Relaxed point defects in Ba3SrNb2O9 (P63/m)

Each is one defect in a periodic cell, named by the atoms that it adds and removes. Nearby atoms may have rearranged, and its site needn't be the most stable one. Unless it was free, the lattice is the bulk crystal's, which may come from another functional.

One O vacancy (Ba18Nb12O53Sr6, charge +2), loosely relaxed in r2SCAN:
89
Lattice="9.1153 5.2627 0 0 10.5254 0 0 0 15.4985" pbc="T T T"
Sr 0.019 0.066 0.002
Sr 6.02 10.563 0.03
O 3.54 3.158 1.136
Ba 2.959 8.623 1.34
O 0.27 8.599 1.408
O 4.486 6.397 1.51
O 6.428 8.626 1.456
O 1.347 5.868 1.584
O 7.411 5.889 1.586
O 7.508 11.659 1.568
O 1.478 1.047 1.767
O 4.231 10.858 1.844
Ba 6.222 14.067 1.766
Ba 9.074 8.755 1.852
Nb 3.128 12.327 2.315
Nb 0.011 6.982 2.386
Nb 6.075 7.007 2.38
O 2.005 2.644 3.877
Ba 8.985 5.204 3.875
O 5.902 5.402 3.872
Ba 3.069 5.508 3.877
O 1.426 7.644 3.865
O 7.552 7.624 3.872
O 4.878 7.897 3.868
Ba 6.153 10.413 3.875
O 8.932 10.668 3.871
O 4.469 12.666 3.878
O 7.894 13.221 3.869
Nb 0.02 6.989 5.354
Nb 6.067 7.013 5.364
Nb 3.127 12.327 5.443
Ba 9.073 8.758 5.889
O 4.23 10.859 5.913
O 1.473 1.058 5.993
Ba 6.221 14.066 5.961
O 1.353 5.872 6.158
O 7.405 5.894 6.157
O 4.483 6.4 6.236
O 7.517 11.662 6.173
O 0.272 8.607 6.331
O 6.425 8.632 6.285
Ba 2.961 8.632 6.466
O 3.547 3.159 6.618
Sr 0.007 0.069 7.746
Sr 6.028 10.57 7.718
Sr 3.038 5.235 7.8
O 2.622 7.263 9.085
O 8.752 7.182 9.234
O 4.619 9.301 9.213
O 1.819 10.001 9.226
O 5.71 12.445 9.227
O 7.671 14.618 9.23
O 1.583 4.116 9.308
O 7.796 9.957 9.262
O 4.781 4.724 9.354
Ba 6.082 7.059 9.62
Ba 9.072 12.317 9.602
Ba 3.032 1.849 9.669
Nb 6.076 3.564 10.136
Nb 3.019 8.825 10.142
Nb 9.07 8.834 10.135
O 1.172 2.572 11.625
O 4.606 2.988 11.627
O 0.198 5.116 11.626
O 6.369 5.101 11.627
Ba 3.008 5.278 11.627
Ba 9.1 5.333 11.624
O 4.204 7.797 11.618
O 1.56 8.247 11.617
O 7.621 8.259 11.627
O 3.293 10.364 11.615
Ba 6.073 10.596 11.625
O 7.272 13.095 11.628
Nb 6.076 3.564 13.118
Nb 3.02 8.823 13.101
Nb 9.07 8.834 13.118
Ba 3.033 1.847 13.575
Ba 6.081 7.059 13.633
Ba 9.075 12.32 13.653
O 1.586 4.111 13.942
O 4.783 4.725 13.9
O 8.751 7.184 14.02
O 4.624 9.315 14.007
O 1.809 10.001 13.993
O 7.8 9.96 13.992
O 5.707 12.448 14.032
O 7.669 14.617 14.029
O 2.632 7.255 14.143
Sr 3.037 5.238 15.449

One O vacancy (Ba18Nb12O53Sr6), loosely relaxed in r2SCAN:
89
Lattice="9.1153 5.2627 0 0 10.5254 0 0 0 15.4985" pbc="T T T"
Sr 0.016 0.024 0.023
Sr 3.045 5.237 0.013
Sr 6.036 10.535 0.037
O 1.26 5.884 1.517
O 7.352 5.89 1.538
O 4.491 6.532 1.468
O 0.314 8.641 1.467
O 6.509 8.678 1.503
O 7.479 11.757 1.531
O 3.401 3.443 1.583
O 4.301 10.983 1.747
O 1.458 0.999 1.753
Ba 2.98 8.708 1.751
Ba 0.061 3.471 1.892
Ba 6.077 3.532 1.87
Nb 6.087 7.047 2.38
Nb 9.1 12.269 2.383
Nb 3.075 12.271 2.475
O 1.816 2.85 3.874
Ba 9.013 5.243 3.876
Ba 3.063 5.256 3.872
O 5.852 5.492 3.874
O 1.47 7.626 3.872
O 7.562 7.603 3.875
O 4.866 8.019 3.874
Ba 6.123 10.519 3.875
O 8.885 10.732 3.875
O 4.606 12.913 3.874
O 7.904 13.271 3.874
Nb 3.075 12.273 5.275
Nb 6.089 7.047 5.368
Nb 9.099 12.27 5.364
Ba 0.06 3.473 5.857
Ba 6.078 3.532 5.879
O 1.457 1.005 5.999
Ba 2.982 8.711 5.99
O 4.301 10.986 6.002
O 3.402 3.447 6.163
O 1.265 5.888 6.228
O 7.351 5.89 6.213
O 6.507 8.679 6.245
O 7.483 11.761 6.226
O 4.489 6.533 6.276
O 0.318 8.645 6.274
Sr 0.017 0.022 7.725
Sr 3.046 5.239 7.736
Sr 6.034 10.536 7.711
O 2.659 7.129 9.246
O 5.698 12.396 9.248
O 1.605 4.04 9.273
O 4.812 4.669 9.292
O 8.753 7.131 9.252
O 4.647 9.289 9.261
O 1.786 9.938 9.269
O 7.824 9.926 9.274
O 7.696 14.568 9.265
Ba 6.076 7.026 9.586
Ba 9.103 12.285 9.58
Ba 3.031 1.776 9.657
Nb 6.079 3.52 10.13
Nb 3.029 8.778 10.131
Nb 9.095 8.79 10.129
O 1.195 2.52 11.623
O 4.599 2.968 11.624
O 0.247 5.071 11.622
O 6.345 5.064 11.623
Ba 3.03 5.279 11.624
Ba 9.106 5.276 11.624
O 4.235 7.778 11.624
O 1.559 8.235 11.625
O 7.636 8.227 11.624
O 3.301 10.331 11.624
Ba 6.073 10.533 11.624
O 7.275 13.038 11.624
Nb 6.079 3.521 13.116
Nb 3.03 8.779 13.117
Nb 9.095 8.792 13.117
Ba 3.031 1.776 13.589
Ba 6.075 7.027 13.661
Ba 9.105 12.287 13.668
O 1.606 4.042 13.97
O 4.812 4.671 13.954
O 2.661 7.131 14.005
O 8.754 7.133 13.996
O 4.648 9.29 13.987
O 1.787 9.939 13.981
O 7.825 9.928 13.972
O 5.699 12.397 14.001
O 7.697 14.57 13.981

One O vacancy (Ba18Nb12O53Sr6, charge +1, atomic moments summing to 0.6 μB), loosely relaxed in r2SCAN:
89
Lattice="9.1153 5.2627 0 0 10.5254 0 0 0 15.4985" pbc="T T T"
Sr 0.032 0.025 0.009
Sr 6.024 10.538 0.023
O 3.443 3.322 1.399
O 0.314 8.605 1.444
O 4.482 6.452 1.513
O 6.468 8.63 1.461
O 7.496 11.698 1.547
O 1.31 5.853 1.576
O 7.381 5.86 1.562
Ba 2.986 8.658 1.719
O 1.457 1.024 1.756
O 4.285 10.945 1.772
Ba 6.132 14.043 1.817
Ba 0.009 3.476 1.858
Nb 6.09 7.01 2.378
Nb 9.111 12.243 2.386
Nb 3.089 12.29 2.408
O 1.908 2.774 3.875
Ba 9.007 5.221 3.878
Ba 3.061 5.325 3.886
O 5.863 5.437 3.872
O 1.467 7.62 3.881
O 7.556 7.595 3.869
O 4.873 7.973 3.864
Ba 6.144 10.466 3.88
O 8.899 10.69 3.876
O 4.538 12.809 3.876
O 7.911 13.242 3.872
Nb 3.085 12.282 5.345
Nb 0.008 6.989 5.363
Nb 6.071 7.02 5.359
Ba 0.002 3.478 5.875
Ba 6.135 14.046 5.915
O 1.451 1.032 6.005
O 4.278 10.942 5.991
O 1.308 5.855 6.184
O 7.367 5.876 6.179
O 4.472 6.452 6.232
Ba 2.976 8.667 6.221
O 7.5 11.706 6.193
O 3.448 3.322 6.341
O 0.303 8.612 6.315
O 6.457 8.642 6.268
Sr 0.001 0.041 7.74
Sr 6.044 10.55 7.723
Sr 3.042 5.24 7.775
O 2.632 7.219 9.126
O 8.757 7.17 9.235
O 4.646 9.3 9.235
O 1.807 9.991 9.234
O 5.701 12.437 9.22
O 1.601 4.086 9.304
O 4.799 4.708 9.326
O 7.816 9.95 9.281
O 7.689 14.601 9.266
Ba 6.082 7.049 9.615
Ba 9.092 12.309 9.598
Ba 3.032 1.816 9.67
Nb 6.076 3.548 10.137
Nb 3.024 8.812 10.113
Nb 9.089 8.817 10.141
O 1.183 2.546 11.63
O 4.604 2.982 11.628
O 0.229 5.098 11.631
O 6.353 5.09 11.629
Ba 3.021 5.287 11.63
Ba 9.104 5.306 11.624
O 4.214 7.789 11.6
O 1.563 8.247 11.596
O 7.633 8.244 11.633
O 3.3 10.358 11.597
Ba 6.07 10.566 11.623
O 7.266 13.068 11.629
Nb 6.076 3.548 13.122
Nb 3.025 8.806 13.094
Nb 9.088 8.815 13.125
Ba 3.035 1.808 13.57
Ba 6.079 7.049 13.641
Ba 9.094 12.312 13.643
O 4.799 4.708 13.931
O 4.649 9.327 13.947
O 1.779 9.979 13.935
O 1.605 4.077 13.958
O 2.65 7.192 14.042
O 8.753 7.171 14.035
O 7.822 9.955 13.982
O 5.699 12.44 14.04
O 7.688 14.601 13.995
Sr 3.039 5.26 15.475

One interstitial O atom (Ba18Nb12O55Sr6, charge -2), loosely relaxed in r2SCAN:
91
Lattice="9.1153 5.2627 0 0 10.5254 0 0 0 15.4985" pbc="T T T"
O 1.55 1.085 1.373
O 6.389 8.626 1.447
O 3.491 3.348 1.48
O 0.479 8.51 1.479
O 4.482 6.409 1.585
O 1.375 5.699 1.664
O 7.405 5.841 1.66
Ba 9.075 8.68 1.657
Ba 3.147 8.8 1.733
O 4.443 11.136 1.686
O 7.655 11.425 1.785
Ba 6.179 13.935 2
Nb 6.094 7.022 2.4
Nb 3.033 12.258 2.363
Nb 0.142 6.928 2.474
O 1.776 2.683 3.72
Ba 3.063 5.188 3.815
O 4.858 8.035 3.85
O 7.982 13.263 3.846
Ba 9.103 5.264 3.903
O 7.525 7.587 3.904
Ba 6.125 10.518 3.873
O 2.784 10.701 3.924
O 5.825 5.484 3.987
O 1.532 7.466 3.964
O 4.461 12.816 3.985
O 8.947 10.71 4.126
Nb 2.975 1.734 5.357
Nb 6.028 7.046 5.378
Nb 9.019 12.297 5.456
Ba 2.993 8.784 5.895
Ba 9.1 8.79 5.968
O 1.278 1.231 6.107
O 3.101 3.497 6.108
Ba 5.923 3.611 6.12
O 0.328 8.783 6.133
O 6.36 8.757 6.186
O 7.321 11.923 6.223
O 4.395 6.557 6.256
O 7.239 6.005 6.425
O 4.11 11.264 6.509
O 0.982 6.02 6.669
Sr 2.989 5.235 7.77
Sr 6.082 10.549 7.79
Sr 9.11 15.754 7.785
O 5.103 4.395 8.63
O 7.955 9.714 9.088
O 1.85 9.826 9.179
O 1.732 3.879 9.323
O 2.839 7.022 9.334
Ba 6.091 7.04 9.283
O 4.67 9.318 9.328
O 8.794 7.019 9.367
O 5.998 12.267 9.418
O 7.846 14.448 9.387
Ba 3.191 12.176 9.497
Ba 9.087 12.203 9.506
Nb 6.025 3.61 10.14
Nb 0.075 3.462 10.17
Nb 3.04 8.722 10.178
O 6.095 5.307 11.16
O 4.462 3.068 11.264
O 0.231 5.09 11.49
Ba 9.063 15.713 11.484
O 1.581 8.18 11.577
Ba 6.085 10.573 11.604
O 1.138 2.497 11.747
Ba 3.061 5.285 11.67
O 4.265 7.85 11.697
O 7.671 8.24 11.709
O 3.27 10.322 11.661
O 7.25 13.201 11.865
Nb 3.124 8.822 13.17
Nb 9.029 8.825 13.167
Ba 6.068 6.923 13.484
Nb 6.242 13.867 13.463
Ba 2.872 1.806 13.601
O 7.571 4.836 13.554
Ba 0.176 7.03 13.61
O 5.335 12.126 13.605
O 1.553 4.287 13.888
O 4.755 4.49 13.867
O 7.818 10.118 13.865
O 2.779 7.121 14.008
O 1.714 9.847 13.973
O 4.617 9.293 14.195
O 8.773 7.451 14.439
O 7.117 13.307 15.089
Sr 8.976 15.635 15.447
Sr 3.11 5.228 15.481
Sr 6.146 10.789 15.455

One interstitial O atom (Ba18Nb12O55Sr6), loosely relaxed in r2SCAN:
91
Lattice="9.1153 5.2627 0 0 10.5254 0 0 0 15.4985" pbc="T T T"
Sr 3.076 5.255 0.016
Sr 0.07 10.542 0.019
O 3.591 11.122 0.757
O 7.639 11.787 1.359
O 7.298 5.834 1.459
O 6.324 8.666 1.522
O 3.377 3.441 1.606
O 1.365 5.957 1.592
O 4.459 6.423 1.617
O 0.461 8.749 1.595
O 1.161 1.423 1.68
Ba 9.011 8.928 1.757
O 4.667 11.454 1.752
Ba 3.12 8.704 1.916
Ba 6.045 13.989 1.898
Nb 2.869 1.804 2.442
Nb 6.117 6.97 2.394
Nb 0.023 7.074 2.384
O 2.832 10.731 3.745
Ba 3.063 5.28 3.844
O 7.549 7.577 3.831
O 8.856 10.721 3.841
O 7.915 13.256 3.84
O 1.884 2.789 3.925
O 5.859 5.455 3.905
O 4.86 7.982 3.944
Ba 9.112 15.778 3.866
O 1.483 7.56 3.959
Ba 6.101 10.46 3.975
O 4.509 12.874 4.005
Nb 0.008 6.941 5.367
Nb 6.068 7.014 5.382
Nb 3.159 12.238 5.41
Ba 0.038 3.402 5.861
Ba 6.153 14.055 5.948
Ba 2.982 8.714 5.957
O 1.464 1.102 6.097
O 1.238 5.777 6.238
O 7.388 5.899 6.21
O 6.502 8.664 6.23
O 4.33 10.969 6.186
O 7.453 11.709 6.153
O 4.492 6.471 6.295
O 0.292 8.578 6.31
O 3.459 3.223 6.501
Sr 0.043 10.53 7.737
Sr 3.043 5.235 7.779
Sr 6.122 10.504 7.763
O 2.691 7.138 9.216
O 8.803 7.158 9.224
O 1.853 9.932 9.221
O 5.728 12.389 9.233
O 4.838 4.663 9.306
O 4.729 9.255 9.272
O 7.888 9.963 9.322
O 7.712 14.576 9.252
O 1.649 4.083 9.367
Ba 3.054 1.787 9.613
Ba 0.042 7.04 9.623
Ba 6.119 6.989 9.605
Nb 3.088 8.777 10.109
Nb 6.107 14.025 10.129
Nb 0.008 3.521 10.167
O 1.232 2.502 11.635
O 4.654 2.962 11.622
O 6.384 5.059 11.639
Ba 3.065 5.252 11.637
O 4.262 7.731 11.594
O 1.602 8.22 11.599
O 7.67 8.227 11.627
O 3.342 10.308 11.588
Ba 0.048 10.521 11.648
Ba 6.113 10.526 11.61
O 7.333 13.04 11.594
O 0.28 5.055 11.703
Nb 0.06 3.486 13.144
Nb 3.058 8.742 13.088
Nb 6.136 14.049 13.11
Ba 6.117 7.009 13.628
Ba 3.12 12.249 13.624
Ba 9.114 12.258 13.683
O 8.776 7.065 13.945
O 4.709 9.268 13.888
O 1.81 9.903 13.938
O 5.817 12.353 13.931
O 1.674 3.959 14.031
O 4.871 4.624 14.012
O 2.696 7.093 13.976
O 7.763 14.559 13.96
O 7.929 9.848 14.092
Sr 6.058 10.511 15.46

One interstitial O atom (Ba18Nb12O55Sr6, charge -1, atomic moments summing to 0.9 μB), loosely relaxed in r2SCAN:
91
Lattice="9.1153 5.2627 0 0 10.5254 0 0 0 15.4985" pbc="T T T"
O 1.558 1.142 1.355
O 6.427 8.634 1.416
O 3.502 3.361 1.462
O 4.504 6.433 1.511
O 0.447 8.573 1.522
O 7.41 5.859 1.628
O 1.342 5.752 1.667
Ba 9.098 8.695 1.722
O 4.42 11.126 1.656
O 7.606 11.549 1.698
Ba 3.12 8.796 1.774
Ba 6.167 13.981 1.916
Nb 6.094 7.033 2.378
Nb 3.052 12.279 2.364
Nb 0.097 6.967 2.477
O 1.787 2.71 3.721
Ba 3.066 5.217 3.814
O 4.854 8.032 3.804
Ba 9.092 5.265 3.898
O 5.829 5.488 3.937
O 7.525 7.594 3.886
Ba 6.106 10.538 3.863
O 2.777 10.717 3.913
O 7.938 13.276 3.863
O 1.501 7.487 3.973
O 4.471 12.819 3.958
O 8.899 10.728 4.083
Nb 2.976 1.74 5.356
Nb 6.031 7.04 5.361
Nb 9.023 12.299 5.46
Ba 2.999 8.786 5.873
Ba 9.083 8.797 5.937
Ba 5.943 3.601 6.015
O 1.28 1.254 6.105
O 3.157 3.499 6.1
O 6.332 8.762 6.146
O 4.373 6.527 6.171
O 0.315 8.777 6.152
O 7.331 11.913 6.244
O 7.248 5.985 6.372
O 4.123 11.248 6.471
O 1 6.004 6.642
Sr 3.025 5.239 7.753
Sr 0.005 10.525 7.764
Sr 6.067 10.512 7.776
O 5.089 4.482 8.806
O 7.967 9.718 9.09
O 1.867 9.824 9.177
O 1.741 3.884 9.32
O 2.836 7.014 9.346
O 8.813 6.994 9.406
O 4.713 9.283 9.369
O 5.903 12.262 9.403
O 7.864 14.449 9.364
Ba 0.033 6.914 9.506
Ba 6.11 7.02 9.589
Ba 3.16 12.189 9.638
Nb 6.12 14.057 10.098
Nb 0.084 3.459 10.157
Nb 3.058 8.72 10.167
O 6.203 5.078 11.436
O 4.61 3.004 11.479
O 0.234 5.049 11.501
Ba 0.022 10.453 11.526
O 1.604 8.168 11.578
O 1.185 2.486 11.74
Ba 3.042 5.26 11.695
O 4.29 7.798 11.717
O 7.662 8.189 11.693
O 3.274 10.301 11.651
Ba 6.072 10.554 11.655
O 7.315 13.092 11.763
Nb 6.06 13.954 13.145
Nb 3.085 8.783 13.157
Nb 9.039 8.804 13.15
O 7.573 4.715 13.614
Ba 0.07 7.058 13.587
Ba 2.864 1.772 13.719
Ba 6.075 6.962 13.657
O 5.374 12.212 13.714
O 4.7 4.606 13.828
O 1.549 4.225 13.909
O 1.69 9.854 13.929
O 7.8 10.069 13.86
O 2.699 7.124 14.018
O 4.595 9.287 14.164
O 8.768 7.371 14.352
O 7.126 13.554 14.86
Sr 3.057 5.243 15.492
Sr 6.117 10.69 15.47
Sr 9.036 15.68 15.483

One Nb vacancy (Ba18Nb11O54Sr6, charge -5), loosely relaxed in r2SCAN:
89
Lattice="9.1153 5.2627 0 0 10.5254 0 0 0 15.4985" pbc="T T T"
Ba 0 3.509 0.983
O 1.477 1.229 1.389
O 3.438 3.377 1.441
O 1.235 5.922 1.393
O 7.291 5.858 1.45
O 6.403 8.625 1.376
O 7.506 11.807 1.449
O 4.407 6.495 1.521
O 0.388 8.716 1.513
O 4.323 11.089 1.525
Ba 3.038 8.77 1.788
Ba 6.077 3.509 1.864
Nb 0.009 7.033 2.354
Nb 6.057 7.016 2.351
Nb 3.05 12.262 2.353
O 1.922 2.688 3.824
O 5.767 5.431 3.79
O 1.538 7.512 3.798
O 7.444 7.517 3.823
O 4.881 8.105 3.794
O 2.695 10.699 3.8
O 8.864 10.845 3.828
O 4.566 12.807 3.79
O 7.896 13.34 3.787
Ba 2.966 5.203 3.86
Ba 9.1 5.356 3.86
Ba 6.164 10.495 3.862
Nb 2.954 1.781 5.34
Nb 0.018 6.934 5.34
Nb 6.138 7.077 5.338
Ba 6.075 3.512 5.768
Ba 3.036 8.774 5.767
O 4.424 6.503 5.982
O 0.377 8.705 5.985
O 4.308 11.11 5.987
O 3.426 3.422 6.176
O 7.327 5.851 6.173
O 7.474 11.787 6.174
O 1.451 1.181 6.3
O 1.287 5.932 6.303
O 6.372 8.678 6.298
Ba 0.002 3.507 7.549
Sr 3.253 5.33 7.75
Sr 5.914 10.678 7.75
Sr 9.062 15.571 7.751
O 5.202 4.941 9.108
O 5.278 12.547 9.125
O 7.771 14.074 9.124
O 1.805 4.275 9.228
O 8.872 6.828 9.229
O 7.555 9.948 9.222
O 2.721 7.125 9.263
O 4.631 9.321 9.272
O 1.778 9.879 9.256
Ba 2.571 1.927 9.788
Ba 0.089 6.52 9.789
Ba 6.457 7.338 9.791
Nb 6.082 14.034 9.987
Nb 3.037 8.774 10.123
O 4.578 3.095 11.542
O 6.466 5.016 11.537
Ba 3.071 5.317 11.537
Ba 0.03 10.475 11.535
Ba 6.011 10.531 11.533
O 7.187 12.943 11.549
O 4.246 7.79 11.658
O 1.582 8.22 11.652
O 3.284 10.314 11.654
O 1.263 2.325 12.019
O 0.399 5.2 12.021
O 7.452 8.277 12.021
Nb -0.001 3.511 12.942
Nb 6.075 3.513 12.989
Nb 3.039 8.774 13.105
Ba 2.988 1.783 13.847
Ba -0.001 6.964 13.846
O 4.832 4.668 13.896
Ba 6.126 7.052 13.852
O 5.699 12.393 13.912
O 7.693 14.543 13.899
O 2.673 7.133 14.026
O 4.645 9.288 14.016
O 1.794 9.91 14.018
O 1.557 3.882 14.277
O 8.661 7.237 14.276
O 8.016 9.933 14.282
Sr 3.078 5.249 15.439
Sr 6.068 10.572 15.437
Sr 9.083 15.76 15.439

One Nb vacancy (Ba18Nb11O54Sr6, charge -3), loosely relaxed in r2SCAN:
89
Lattice="9.1153 5.2627 0 0 10.5254 0 0 0 15.4985" pbc="T T T"
O 3.562 3.118 1.131
O 4.58 6.337 1.237
O 0.415 8.541 1.231
O 6.595 8.456 1.179
O 1.589 1.128 1.314
O 7.605 11.684 1.401
O 1.381 5.854 1.642
Ba 3.04 8.663 1.62
O 4.41 10.892 1.62
O 7.468 5.798 1.678
Ba 6.134 14.029 1.697
Ba 0.071 3.488 1.888
Nb 6.06 6.975 2.279
Nb 3.17 12.175 2.314
Nb 0.032 7.044 2.364
O 4.876 8.052 3.586
O 1.942 2.716 3.684
O 4.575 12.833 3.698
O 7.923 13.321 3.699
O 5.779 5.457 3.781
O 1.502 7.602 3.813
O 7.463 7.597 3.812
O 2.697 10.726 3.833
Ba 3.018 5.28 3.894
Ba 9.095 5.314 3.914
Ba 6.147 10.495 3.906
O 8.879 10.806 3.869
Nb 2.914 1.81 5.294
Nb 6.141 7.088 5.28
Nb 0.036 6.938 5.355
Ba 6.063 14.014 5.696
Ba 3.019 8.832 5.769
O 4.386 6.582 5.885
O 0.301 8.73 6.011
O 4.299 11.23 6.003
O 3.378 3.495 6.059
O 7.47 11.8 6.139
O 7.284 5.9 6.211
O 6.248 8.742 6.186
O 1.407 1.241 6.264
O 1.316 5.989 6.34
Ba 0.096 3.531 7.465
Sr 3.384 5.363 7.703
Sr 5.944 10.693 7.751
Sr 9.025 15.61 7.794
O 5.437 12.728 8.928
O 1.903 4.305 9.137
O 5.331 5.044 9.18
O 2.855 7.196 9.193
O 1.848 9.913 9.164
O 7.65 9.94 9.16
O 9.001 6.857 9.347
O 4.671 9.494 9.426
O 7.957 14.15 9.424
Ba 2.647 1.959 9.734
Ba 0.198 6.441 9.782
Ba 6.579 7.509 9.819
Nb 6.147 3.561 10.032
Nb 3.042 8.829 10.115
Ba 3.385 5.381 11.339
O 4.67 2.972 11.394
Ba 9.109 15.636 11.494
O 1.592 8.113 11.585
O 6.397 5.019 11.717
O 4.273 7.898 11.709
O 3.087 10.367 11.722
Ba 5.861 10.603 11.698
O 7.244 12.973 11.807
O 1.446 3.287 11.984
O 0.896 4.698 11.975
O 7.316 8.373 12.118
Nb 2.977 8.744 13.116
Nb 5.929 13.929 13.081
Nb 8.873 8.782 13.22
O 4.473 4.522 13.708
O 8.75 6.887 13.713
Ba 5.935 6.862 13.801
O 7.835 10.291 13.837
O 5.369 12.298 13.926
O 2.618 7.089 14.033
O 1.589 9.762 13.98
Ba 9.084 12.492 14.022
Ba 2.746 1.757 14.126
O 4.501 9.253 14.148
O 7.263 14.478 14.375
O 0.954 3.72 14.797
Sr 2.878 5.123 15.409
Sr 9.011 5.307 15.474
Sr 6.089 10.497 15.453

One Nb vacancy (Ba18Nb11O54Sr6, charge -1), loosely relaxed in r2SCAN:
89
Lattice="9.1153 5.2627 0 0 10.5254 0 0 0 15.4985" pbc="T T T"
O 3.563 3.129 1.15
O 6.606 8.464 1.204
O 1.6 1.125 1.332
O 4.587 6.355 1.264
O 0.414 8.549 1.265
O 7.631 11.673 1.383
O 4.429 10.91 1.641
O 7.464 5.792 1.688
O 1.397 5.866 1.666
Ba 3.042 8.681 1.691
Ba 6.14 14.026 1.717
Ba 0.086 3.491 1.886
Nb 6.075 6.983 2.293
Nb 3.178 12.185 2.324
Nb 0.031 7.039 2.373
O 4.893 8.04 3.631
O 1.944 2.709 3.709
O 4.569 12.847 3.733
O 7.926 13.293 3.732
O 5.803 5.458 3.814
O 1.501 7.612 3.842
O 7.49 7.592 3.835
Ba 3.037 5.273 3.899
Ba 9.114 5.299 3.903
Ba 6.142 10.504 3.902
O 2.727 10.722 3.857
O 8.886 10.798 3.892
Nb 2.937 1.806 5.302
Nb 6.164 7.069 5.289
Nb 0.035 6.951 5.358
Ba 6.064 14.017 5.735
Ba 3.043 8.816 5.774
O 4.415 6.547 5.939
O 4.313 11.218 6.044
O 3.364 3.483 6.109
O 0.327 8.738 6.05
O 7.316 5.907 6.238
O 6.31 8.725 6.204
O 7.499 11.788 6.194
O 1.406 1.263 6.26
O 1.307 5.962 6.324
Ba 0.038 3.553 7.076
Sr 3.318 5.387 7.699
Sr 5.942 10.659 7.738
Sr 9.072 15.636 7.773
O 1.724 4.299 9.046
O 5.52 12.664 8.984
O 7.701 9.804 9.104
O 5.204 4.998 9.214
O 9.049 7.035 9.227
O 2.742 7.217 9.176
O 1.841 10.004 9.219
O 4.681 9.436 9.403
O 7.933 14.282 9.437
Ba 2.732 1.957 9.698
Ba 0.134 6.554 9.762
Ba 6.484 7.417 9.806
Nb 6.129 3.571 10.063
Nb 3.021 8.839 10.117
O 4.65 2.979 11.41
Ba 3.356 5.393 11.425
O 1.572 8.122 11.556
Ba 9.103 15.614 11.576
O 6.385 5.031 11.717
O 4.255 7.9 11.672
O 3.089 10.363 11.712
Ba 5.844 10.587 11.728
O 7.236 12.979 11.777
O 1.434 3.303 11.902
O 0.828 4.692 11.859
O 7.341 8.292 12.062
Nb 2.969 8.733 13.116
Nb 5.941 13.929 13.095
Nb 8.881 8.789 13.18
O 4.496 4.522 13.734
O 8.791 6.904 13.716
Ba 5.949 6.866 13.834
O 7.788 10.259 13.766
O 5.388 12.294 13.924
O 2.628 7.042 13.958
O 1.561 9.729 13.957
Ba 2.761 1.768 14.137
O 4.491 9.251 14.131
Ba 9.083 12.449 14.094
O 7.301 14.483 14.344
O 0.961 3.78 14.736
Sr 2.904 5.14 15.437
Sr 9.023 5.304 15.493
Sr 6.085 10.487 15.459

One Nb vacancy (Ba18Nb11O54Sr6, charge -4, atomic moments summing to 0.8 μB), loosely relaxed in r2SCAN:
89
Lattice="9.1153 5.2627 0 0 10.5254 0 0 0 15.4985" pbc="T T T"
Ba 0.004 3.502 0.954
O 1.481 1.227 1.38
O 3.437 3.369 1.433
O 1.234 5.915 1.398
O 6.407 8.616 1.374
O 7.294 5.857 1.452
O 7.512 11.799 1.452
O 4.406 6.479 1.562
O 0.384 8.717 1.554
O 4.334 11.086 1.556
Ba 3.04 8.766 1.806
Ba 6.078 14.029 1.878
Nb 0.01 7.02 2.365
Nb 6.067 7.015 2.36
Nb 3.045 12.262 2.354
O 1.911 2.696 3.816
O 5.786 5.43 3.822
O 1.53 7.512 3.824
O 7.449 7.518 3.834
O 4.879 8.092 3.812
O 2.693 10.703 3.81
O 8.863 10.834 3.843
O 4.552 12.821 3.811
O 7.891 13.322 3.817
Ba 2.972 5.202 3.858
Ba 9.097 5.348 3.861
Ba 6.154 10.499 3.863
Nb 2.955 1.786 5.336
Nb 0.007 6.946 5.349
Nb 6.125 7.062 5.343
Ba 6.073 3.509 5.798
Ba 3.034 8.776 5.779
O 4.418 6.495 6.024
O 0.37 8.708 6.029
O 4.292 11.115 6.006
O 3.405 3.424 6.197
O 7.33 5.877 6.219
O 7.481 11.77 6.201
O 1.421 1.22 6.28
O 1.264 5.906 6.306
O 6.381 8.682 6.278
Ba 9.051 8.819 7.249
Sr 3.225 5.326 7.748
Sr 9.095 15.602 7.748
Sr 5.897 10.654 7.756
O 5.144 4.934 9.137
O 7.586 9.874 9.132
O 5.344 12.535 9.145
O 1.701 4.215 9.164
O 9.011 6.958 9.163
O 7.779 14.177 9.157
O 2.643 7.084 9.273
O 4.619 9.259 9.25
O 1.789 9.887 9.252
Ba 0.006 6.518 9.742
Ba 2.666 1.865 9.772
Ba 6.46 7.347 9.75
Nb 6.085 3.532 10.01
Nb 3.019 8.739 10.116
O 4.576 3.112 11.548
O 6.484 5.024 11.549
O 7.18 12.938 11.55
Ba 3.07 5.328 11.623
O 4.245 7.775 11.638
O 1.576 8.205 11.646
O 3.287 10.296 11.629
Ba 0.047 10.448 11.618
Ba 6.015 10.516 11.559
O 1.292 2.337 11.957
O 0.37 5.19 11.956
O 7.473 8.237 11.962
Nb 0.008 3.5 12.894
Nb 6.077 3.51 13.002
Nb 3.043 8.767 13.096
Ba 2.958 1.787 13.847
Ba 0.006 6.918 13.834
Ba 6.163 7.071 13.848
O 4.86 4.695 13.903
O 5.667 12.392 13.909
O 7.712 14.503 13.902
O 2.687 7.121 14.008
O 4.65 9.296 13.99
O 1.783 9.898 13.993
O 1.564 3.947 14.206
O 8.731 7.195 14.211
O 7.964 9.886 14.215
Sr 3.094 5.253 15.447
Sr 6.06 10.574 15.439
Sr 9.085 15.736 15.447
